Relaxed structures: P21/m MoTe2(001) on Pm-3m LuPd(110)

3 cells of MoTe2(001) on 4 of LuPd(110), with [010] along [001]; the film is strained by +1.1% and −2.9% in the plane and +1.6% along its normal. The learned potential PET-MAD placed the film on the substrate, for up to three pairs of terminations. DFT then relaxed up to 6 Å on each side of the interface, with the rest of the substrate held and the rest of the film rigid, and the same atoms of each slab alone.

The interface (20 Lu, 12 Mo, 20 Pd and 24 Te atoms), relaxed in r2SCAN+rVV10:
76
Lattice="3.3955 0 0 0 19.2078 0 0 0 38.4" pbc="T T F"
Lu 3.393 4.789 7.586
Lu 3.393 9.591 7.586
Lu 3.393 14.393 7.586
Lu 3.393 19.195 7.586
Pd 1.697 2.385 7.849
Pd 1.697 7.187 7.849
Pd 1.697 11.989 7.849
Pd 1.697 16.791 7.849
Pd 1.698 4.794 9.924
Pd 1.698 9.596 9.924
Pd 1.698 14.398 9.924
Pd 1.698 19.2 9.924
Lu 3.394 2.394 10.068
Lu 3.394 7.196 10.068
Lu 3.394 11.998 10.068
Lu 3.394 16.799 10.068
Lu 0 0 12.42
Pd 1.698 2.401 12.42
Lu 0 4.802 12.42
Pd 1.698 7.203 12.42
Lu 0 9.604 12.42
Pd 1.698 12.005 12.42
Lu 0 14.406 12.42
Pd 1.698 16.807 12.42
Pd 1.694 0.005 14.821
Lu 3.393 2.466 14.756
Lu 3.395 7.206 14.799
Lu 3.393 12.03 14.799
Lu 3.391 16.747 14.786
Pd 1.696 4.859 15.003
Pd 1.697 9.615 14.956
Pd 1.693 14.373 15.039
Pd 1.694 2.431 16.912
Pd 1.697 7.206 17.016
Pd 1.695 11.971 16.992
Pd 1.692 16.808 16.951
Lu 3.388 0.022 17.103
Lu 0 9.616 17.282
Lu 3.394 4.753 17.391
Lu 3.387 14.468 17.447
Te 1.683 0.194 19.648
Te 1.682 12.914 19.592
Te 1.68 6.68 19.696
Te 3.379 16.159 20.149
Te 3.378 3.407 20.218
Te 3.377 9.737 20.331
Mo 3.379 0.934 21.596
Mo 3.379 13.72 21.569
Mo 3.377 7.315 21.693
Mo 1.681 17.734 21.727
Mo 1.68 4.96 21.797
Mo 1.679 11.355 21.782
Te 1.681 15.277 23.135
Te 1.681 2.478 23.192
Te 1.679 8.906 23.271
Te 3.377 12.13 23.724
Te 3.379 18.456 23.684
Te 3.378 5.636 23.778
Te 3.38 3.038 26.843
Te 3.38 9.441 26.843
Te 3.38 15.843 26.843
Te 1.675 6.26 27.448
Te 1.675 12.662 27.448
Te 1.675 19.065 27.448
Mo 1.681 2.349 28.813
Mo 1.681 8.751 28.813
Mo 1.681 15.154 28.813
Mo 3.381 4.657 29.009
Mo 3.381 11.06 29.009
Mo 3.381 17.462 29.009
Te 3.379 0.74 30.396
Te 3.379 7.143 30.396
Te 3.379 13.545 30.396
Te 1.681 3.957 30.972
Te 1.681 10.36 30.972
Te 1.681 16.762 30.972

The strained slab of P21/m MoTe2(001) alone (12 Mo and 24 Te atoms), relaxed in r2SCAN+rVV10:
36
Lattice="3.3955 0 0 0 19.2078 0 0 0 25.6" pbc="T T F"
Te 1.67 0.373 7.173
Te 1.672 6.777 7.174
Te 1.67 13.178 7.174
Te 3.369 3.526 7.74
Te 3.367 9.928 7.74
Te 3.368 16.331 7.739
Mo 3.369 1.046 9.135
Mo 3.37 7.449 9.136
Mo 3.368 13.851 9.135
Mo 1.672 5.115 9.315
Mo 1.67 11.517 9.315
Mo 1.671 17.92 9.315
Te 1.671 2.635 10.698
Te 1.673 9.037 10.699
Te 1.671 15.44 10.699
Te 3.369 5.801 11.281
Te 3.367 12.204 11.281
Te 3.368 18.606 11.28
Te 3.373 3.206 14.257
Te 3.373 9.609 14.257
Te 3.373 16.011 14.257
Te 1.668 0.025 14.861
Te 1.668 6.428 14.861
Te 1.668 12.831 14.861
Mo 1.673 2.517 16.227
Mo 1.673 8.919 16.227
Mo 1.673 15.322 16.227
Mo 3.373 4.825 16.422
Mo 3.373 11.228 16.422
Mo 3.373 17.631 16.422
Te 3.372 0.908 17.809
Te 3.372 7.311 17.809
Te 3.372 13.713 17.809
Te 1.674 4.125 18.386
Te 1.674 10.528 18.386
Te 1.674 16.93 18.386

The interface (20 Lu, 12 Mo, 20 Pd and 24 Te atoms), relaxed in r2SCAN+rVV10:
76
Lattice="3.3955 0 0 0 19.2078 0 0 0 38.4" pbc="T T F"
Lu 3.393 4.789 7.58
Lu 3.393 9.591 7.58
Lu 3.393 14.393 7.58
Lu 3.393 19.195 7.58
Pd 1.697 2.385 7.843
Pd 1.697 7.187 7.843
Pd 1.697 11.989 7.843
Pd 1.697 16.791 7.843
Pd 1.698 4.794 9.918
Pd 1.698 9.596 9.918
Pd 1.698 14.398 9.918
Pd 1.698 19.2 9.918
Lu 3.394 2.394 10.062
Lu 3.394 7.196 10.062
Lu 3.394 11.998 10.062
Lu 3.394 16.799 10.062
Lu 0 0 12.415
Pd 1.698 2.401 12.415
Lu 0 4.802 12.415
Pd 1.698 7.203 12.415
Lu 0 9.604 12.415
Pd 1.698 12.005 12.415
Lu 0 14.406 12.415
Pd 1.698 16.807 12.415
Lu 3.393 2.41 14.791
Lu 3.392 7.146 14.75
Pd 1.697 9.609 14.817
Lu 3.395 12.075 14.789
Lu 3.394 16.789 14.787
Pd 1.696 19.205 14.943
Pd 1.695 4.761 15.006
Pd 1.696 14.451 15.041
Pd 1.695 7.187 16.907
Pd 1.695 2.4 16.999
Pd 1.697 12.025 16.952
Pd 1.696 16.853 16.983
Lu 3.394 9.586 17.1
Lu 3.393 0.002 17.269
Lu 3.392 4.872 17.401
Lu 3.394 14.377 17.448
Te 1.696 9.572 19.649
Te 1.696 16.007 19.602
Te 1.697 3.052 19.669
Te 3.395 6.344 20.184
Te 3.394 12.8 20.18
Te 3.394 -0.002 20.318
Mo 3.394 8.809 21.59
Mo 3.394 15.235 21.59
Mo 3.395 2.427 21.674
Mo 1.697 11.222 21.734
Mo 1.696 4.785 21.762
Mo 1.697 17.595 21.777
Te 1.696 7.254 23.171
Te 1.696 13.67 23.157
Te 1.696 0.837 23.259
Te 3.394 4.129 23.746
Te 3.394 10.493 23.686
Te 3.395 16.855 23.727
Te 3.392 1.517 26.819
Te 3.392 7.92 26.819
Te 3.392 14.322 26.819
Te 1.699 4.705 27.422
Te 1.699 11.107 27.422
Te 1.699 17.51 27.422
Mo 1.696 2.214 28.783
Mo 1.696 8.617 28.783
Mo 1.696 15.02 28.783
Mo 0.004 6.307 28.978
Mo 0.004 12.709 28.978
Mo 0.004 19.112 28.978
Te 0.004 3.816 30.371
Te 0.004 10.219 30.371
Te 0.004 16.622 30.371
Te 1.704 0.601 30.941
Te 1.704 7.004 30.941
Te 1.704 13.406 30.941

The strained slab of P21/m MoTe2(001) alone (12 Mo and 24 Te atoms), relaxed in r2SCAN+rVV10:
36
Lattice="3.3955 0 0 0 19.2078 0 0 0 25.6" pbc="T T F"
Te 1.698 3.224 7.144
Te 1.698 9.626 7.144
Te 1.699 16.029 7.144
Te 0.001 0.08 7.71
Te 0 6.482 7.71
Te 0.001 12.885 7.71
Mo 0 2.55 9.114
Mo 0.001 8.953 9.114
Mo 0.001 15.356 9.114
Mo 1.698 4.88 9.279
Mo 1.698 11.283 9.279
Mo 1.699 17.685 9.279
Te 1.699 0.948 10.672
Te 1.698 7.351 10.672
Te 1.699 13.753 10.672
Te 0 4.214 11.253
Te 0.001 10.617 11.253
Te 0.001 17.019 11.253
Te 0.001 1.55 14.26
Te 0.001 7.953 14.26
Te 0.001 14.355 14.26
Te 1.704 4.738 14.863
Te 1.704 11.14 14.863
Te 1.704 17.543 14.863
Mo 1.7 2.248 16.224
Mo 1.7 8.65 16.224
Mo 1.7 15.053 16.224
Mo 0.008 6.34 16.418
Mo 0.008 12.742 16.418
Mo 0.008 19.145 16.418
Te 0.009 3.849 17.812
Te 0.009 10.252 17.812
Te 0.009 16.655 17.812
Te 1.708 0.634 18.381
Te 1.708 7.037 18.381
Te 1.708 13.44 18.381
